Relaxed structures: P4/mmm NbIr(100) on P63/mmc Ru(0001)

4 cells of NbIr(100) on 7 of Ru(0001), with [011] along [1-100]; the film is strained by +3.8% and −3.3% in the plane and −0.3% along its normal. The learned potential PET-MAD placed the film on the substrate, for up to three pairs of terminations. DFT then relaxed up to 6 Å on each side of the interface, with the rest of the substrate held and the rest of the film rigid, and the same atoms of each slab alone.

The interface (20 Ir, 20 Nb and 42 Ru atoms), relaxed in r2SCAN+rVV10:
82
Lattice="0 4.6751 0 -9.4471 -2.3375 0 0 0 40.32" pbc="T T F"
Ru -6.747 -0.78 7.442
Ru -4.048 -0.78 7.442
Ru -8.097 1.557 7.442
Ru -5.397 1.557 7.442
Ru -2.698 1.557 7.442
Ru 0.001 1.557 7.442
Ru -1.349 3.895 7.442
Ru -8.097 -1.558 9.495
Ru -6.748 0.779 9.495
Ru -4.049 0.779 9.495
Ru -1.349 0.779 9.495
Ru -5.398 3.117 9.495
Ru -2.699 3.117 9.495
Ru 0 3.117 9.495
Ru -6.749 -0.78 11.646
Ru -4.049 -0.78 11.646
Ru -8.098 1.557 11.646
Ru -5.399 1.557 11.646
Ru -2.7 1.557 11.646
Ru -0.001 1.557 11.646
Ru -1.35 3.895 11.646
Ru -8.097 -1.576 13.811
Ru -9.437 0.772 13.804
Ru -6.77 0.762 13.797
Ru -4.053 0.775 13.773
Ru -1.337 0.783 13.787
Ru -5.427 3.112 13.789
Ru -2.695 3.113 13.771
Ru -4.043 -0.785 15.838
Ru -9.415 -0.788 15.93
Ru -5.403 1.533 15.871
Ru -2.71 1.564 15.866
Ru -1.346 3.906 15.872
Ru -6.783 -0.776 15.967
Ru -8.085 1.571 16.011
Ru -1.38 0.8 17.948
Ru -5.308 3.074 17.936
Ru -4.076 0.735 17.981
Ru -2.697 3.148 17.962
Ru -0.03 3.117 18.035
Ru -6.664 0.772 18.113
Ru -8.135 -1.565 18.272
Nb -3.449 1.931 20.143
Nb -5.86 -0.992 20.223
Nb -1.189 -0.008 20.232
Nb -8.216 0.74 20.221
Ir -8.256 -1.617 21.536
Ir -3.522 -0.431 21.623
Ir -5.825 1.365 21.599
Ir -1.163 2.386 21.624
Nb -5.946 -0.986 23.097
Nb -1.091 0.084 23.111
Nb -8.221 0.722 23.078
Nb -3.516 1.9 23.099
Ir -8.238 -1.616 24.465
Ir -3.514 -0.442 24.468
Ir -5.857 1.328 24.471
Ir -1.159 2.449 24.475
Nb -5.873 -1.031 25.892
Nb -1.149 0.138 25.892
Nb -8.234 0.722 25.892
Nb -3.511 1.891 25.892
Ir -8.234 -1.615 27.313
Ir -3.511 -0.446 27.313
Ir -5.873 1.307 27.313
Ir -1.149 2.475 27.313
Nb -5.874 -1.029 28.73
Nb -1.151 0.14 28.73
Nb -8.236 0.724 28.73
Nb -3.513 1.893 28.73
Ir -8.237 -1.617 30.16
Ir -3.513 -0.448 30.16
Ir -5.875 1.305 30.16
Ir -1.152 2.474 30.16
Nb -5.878 -1.032 31.729
Nb -1.154 0.137 31.729
Nb -8.239 0.721 31.729
Nb -3.516 1.89 31.729
Ir -8.242 -1.618 32.876
Ir -3.518 -0.449 32.876
Ir -5.88 1.304 32.876
Ir -1.156 2.473 32.876

The strained slab of P4/mmm NbIr(100) alone (20 Ir and 20 Nb atoms), relaxed in r2SCAN+rVV10:
40
Lattice="0 4.6751 0 -9.4471 -2.3375 0 0 0 25.92" pbc="T T F"
Nb -8.238 0.726 6.649
Nb -6.043 -0.926 6.772
Nb -1 0.046 6.778
Nb -3.523 1.9 6.826
Ir -8.242 -1.609 8.004
Ir -3.517 -0.44 7.964
Ir -5.866 1.348 7.972
Ir -1.172 2.443 7.971
Nb -8.242 0.727 9.425
Nb -5.885 -1.01 9.464
Nb -1.15 0.126 9.466
Nb -3.518 1.896 9.476
Ir -8.242 -1.609 10.893
Ir -3.519 -0.441 10.891
Ir -5.885 1.313 10.889
Ir -1.153 2.48 10.889
Nb -5.881 -1.024 12.302
Nb -1.158 0.144 12.302
Nb -8.243 0.729 12.302
Nb -3.52 1.898 12.302
Ir -8.243 -1.609 13.724
Ir -3.52 -0.44 13.724
Ir -5.881 1.313 13.724
Ir -1.158 2.482 13.724
Nb -5.883 -1.022 15.141
Nb -1.159 0.146 15.141
Nb -8.245 0.731 15.141
Nb -3.521 1.899 15.141
Ir -8.246 -1.61 16.57
Ir -3.522 -0.441 16.57
Ir -5.884 1.312 16.57
Ir -1.16 2.481 16.57
Nb -5.886 -1.025 18.14
Nb -1.163 0.143 18.14
Nb -8.248 0.728 18.14
Nb -3.525 1.897 18.14
Ir -8.25 -1.612 19.287
Ir -3.527 -0.443 19.287
Ir -5.889 1.31 19.287
Ir -1.165 2.479 19.287

The interface (20 Ir, 20 Nb and 42 Ru atoms), relaxed in r2SCAN+rVV10:
82
Lattice="0 4.6751 0 -9.4471 -2.3375 0 0 0 38.4" pbc="T T F"
Ru -6.747 -0.78 6.562
Ru -4.048 -0.78 6.562
Ru -8.097 1.557 6.562
Ru -5.397 1.557 6.562
Ru -2.698 1.557 6.562
Ru 0.001 1.557 6.562
Ru -1.349 3.895 6.562
Ru -8.097 -1.558 8.614
Ru -6.748 0.779 8.614
Ru -4.049 0.779 8.614
Ru -1.349 0.779 8.614
Ru -5.398 3.117 8.614
Ru -2.699 3.117 8.614
Ru 0 3.117 8.614
Ru -6.749 -0.78 10.766
Ru -4.049 -0.78 10.766
Ru -8.098 1.557 10.766
Ru -5.399 1.557 10.766
Ru -2.7 1.557 10.766
Ru -0.001 1.557 10.766
Ru -1.35 3.895 10.766
Ru -8.097 -1.555 12.919
Ru -6.745 0.768 12.926
Ru -4.068 0.77 12.927
Ru -1.353 0.774 12.898
Ru -5.413 3.101 12.921
Ru -2.71 3.113 12.9
Ru -0.001 3.113 12.901
Ru -4.07 -0.805 15.039
Ru -2.687 1.523 14.995
Ru -8.088 1.559 15.023
Ru -0.028 1.568 15
Ru -1.343 3.908 15.004
Ru -6.726 -0.773 15.084
Ru -5.412 1.557 15.082
Ru -2.656 3.075 17.016
Ru -8.109 -1.559 17.063
Ru -3.949 0.71 17.093
Ru -9.438 0.838 17.064
Ru -1.386 0.707 17.186
Ru -6.763 0.782 17.202
Ru -5.401 3.097 17.289
Ir -9.424 -0.469 19.215
Ir -2.92 -0.561 19.255
Ir -5.098 1.03 19.32
Ir -7.263 2.577 19.348
Nb -2.475 1.743 20.249
Nb -0.429 4.221 20.241
Nb -5.006 3.277 20.549
Nb -7.349 0.315 20.558
Ir -4.938 0.961 22.046
Ir -0.319 2 21.996
Ir -2.594 3.937 22.012
Ir -7.423 2.634 22.058
Nb -2.68 1.571 23.397
Nb -0.236 4.368 23.395
Nb -7.316 0.307 23.463
Nb -5.049 3.291 23.459
Ir -5.002 0.923 24.894
Ir -0.278 2.092 24.894
Ir -7.364 2.676 24.894
Ir -2.64 3.845 24.894
Nb -7.364 0.339 26.316
Nb -2.64 1.507 26.316
Nb -5.002 3.261 26.316
Nb -0.278 4.429 26.316
Ir -5.004 0.921 27.731
Ir -0.28 2.09 27.731
Ir -7.365 2.675 27.731
Ir -2.642 3.843 27.731
Nb -7.364 0.337 29.145
Nb -2.641 1.506 29.145
Nb -5.003 3.259 29.145
Nb -0.279 4.428 29.145
Ir -5.004 0.917 30.66
Ir -0.28 2.086 30.66
Ir -7.366 2.671 30.66
Ir -2.642 3.839 30.66
Nb -7.364 0.333 31.859
Nb -2.64 1.502 31.859
Nb -5.002 3.255 31.859
Nb -0.278 4.423 31.859

The strained slab of P4/mmm NbIr(100) alone (20 Ir and 20 Nb atoms), relaxed in r2SCAN+rVV10:
40
Lattice="0 4.6751 0 -9.4471 -2.3375 0 0 0 25.6" pbc="T T F"
Ir -5.032 0.91 6.548
Ir -0.308 2.079 6.548
Ir -7.394 2.663 6.548
Ir -2.67 3.832 6.548
Nb -7.393 0.325 7.694
Nb -2.67 1.494 7.694
Nb -5.031 3.247 7.694
Nb -0.308 4.416 7.694
Ir -5.032 0.909 9.245
Ir -0.308 2.078 9.245
Ir -7.394 2.662 9.245
Ir -2.67 3.831 9.245
Nb -7.393 0.325 10.668
Nb -2.669 1.493 10.668
Nb -5.031 3.247 10.668
Nb -0.308 4.415 10.668
Ir -5.031 0.909 12.099
Ir -0.308 2.078 12.099
Ir -7.393 2.662 12.099
Ir -2.669 3.831 12.099
Nb -7.393 0.324 13.521
Nb -2.669 1.493 13.521
Nb -5.031 3.246 13.521
Nb -0.308 4.415 13.521
Ir -5.033 0.907 14.936
Ir -0.309 2.076 14.936
Ir -7.395 2.66 14.936
Ir -2.671 3.829 14.936
Nb -7.394 0.323 16.351
Nb -2.67 1.492 16.351
Nb -5.032 3.245 16.351
Nb -0.309 4.414 16.351
Ir -5.033 0.903 17.865
Ir -0.31 2.072 17.865
Ir -7.395 2.656 17.865
Ir -2.671 3.825 17.865
Nb -7.393 0.318 19.065
Nb -2.669 1.487 19.065
Nb -5.031 3.24 19.065
Nb -0.308 4.409 19.065
